Relaxed structures: Fm-3m Yb(111) on P63/mmc Hf2S(10-10)

6 cells of Yb(111) on 2 of Hf2S(10-10), with [1-21] along [1-210]; the film is strained by +3.2% and +2.7% in the plane and −1.1% along its normal. The learned potential PET-MAD placed the film on the substrate, for up to three pairs of terminations. DFT then relaxed up to 6 Å on each side of the interface, with the rest of the substrate held and the rest of the film rigid, and the same atoms of each slab alone.

The interface (Hf32S16Yb24), relaxed in r2SCAN+rVV10:
72
Lattice="6.7315 0 0 0 11.71 0 0 0 36" pbc="T T F"
S 0.001 8.782 6.545
S 3.367 8.782 6.545
Hf 1.684 7.095 7.597
Hf 5.05 7.095 7.597
Hf 1.678 10.474 7.594
Hf 5.044 10.474 7.594
Hf 3.364 1.066 8.575
Hf 6.729 1.066 8.575
Hf 0.002 4.784 8.576
Hf 3.368 4.784 8.576
S 1.684 2.927 9.352
S 5.05 2.927 9.352
S 1.681 8.784 9.528
S 5.046 8.784 9.528
Hf 3.362 7.029 10.474
Hf 6.728 7.029 10.474
Hf 3.365 10.539 10.477
Hf 6.73 10.539 10.477
Hf 1.683 1.199 11.406
Hf 5.049 1.199 11.406
Hf 1.682 4.66 11.409
Hf 5.048 4.66 11.409
S 0 2.928 12.394
S 3.366 2.928 12.394
S 0 8.783 12.394
S 3.366 8.783 12.394
Hf 1.676 7.048 13.371
Hf 5.048 7.044 13.363
Hf 1.681 10.516 13.37
Hf 5.043 10.515 13.363
Hf 3.365 1.143 14.313
Hf 6.724 1.156 14.293
Hf 3.361 4.694 14.293
Hf 6.727 4.709 14.321
S 1.678 2.909 15.247
S 5.043 2.94 15.25
S 1.66 8.794 15.335
S 5.029 8.758 15.318
Hf 3.332 7.032 16.28
Hf 6.682 10.521 16.28
Hf 6.723 7.075 16.388
Hf 3.373 10.482 16.362
Hf 1.672 1.111 17.135
Hf 5.045 1.201 17.124
Hf 1.684 4.644 17.119
Hf 5.042 4.716 17.159
S 3.339 2.87 18.199
S 6.726 2.955 18.221
Yb 4.732 7.471 19.237
Yb 1.454 9.877 19.168
Yb 4.791 11.154 19.641
Yb 1.296 6.156 19.755
Yb 1.582 1.939 20.216
Yb 4.924 3.718 20.246
Yb 3.38 9.621 22.644
Yb 0.016 7.796 22.672
Yb 3.51 5.788 22.807
Yb 0.132 11.619 22.803
Yb 3.655 1.79 22.999
Yb 0.305 3.884 22.996
Yb 5.793 1.87 25.784
Yb 2.427 3.821 25.784
Yb 5.793 5.773 25.784
Yb 2.427 7.725 25.784
Yb 5.793 9.676 25.784
Yb 2.427 11.628 25.784
Yb 1.31 1.871 28.915
Yb 4.676 3.823 28.915
Yb 1.31 5.775 28.915
Yb 4.676 7.726 28.915
Yb 1.31 9.678 28.915
Yb 4.676 11.63 28.915

The strained slab of Fm-3m Yb(111) alone (Yb24), relaxed in r2SCAN+rVV10:
24
Lattice="6.7315 0 0 0 11.71 0 0 0 23.04" pbc="T T F"
Yb 1.264 1.831 7.301
Yb 4.63 3.783 7.301
Yb 1.264 5.735 7.301
Yb 4.63 7.686 7.301
Yb 1.264 9.638 7.301
Yb 4.63 11.59 7.301
Yb 3.51 1.831 10.182
Yb 0.144 3.783 10.182
Yb 3.51 5.735 10.182
Yb 0.144 7.686 10.182
Yb 3.51 9.638 10.182
Yb 0.144 11.59 10.182
Yb 5.762 1.831 13.119
Yb 2.396 3.783 13.119
Yb 5.762 5.734 13.119
Yb 2.396 7.686 13.119
Yb 5.762 9.638 13.119
Yb 2.396 11.589 13.119
Yb 1.279 1.833 16.25
Yb 4.645 3.784 16.25
Yb 1.279 5.736 16.25
Yb 4.645 7.688 16.25
Yb 1.279 9.639 16.25
Yb 4.645 11.591 16.25
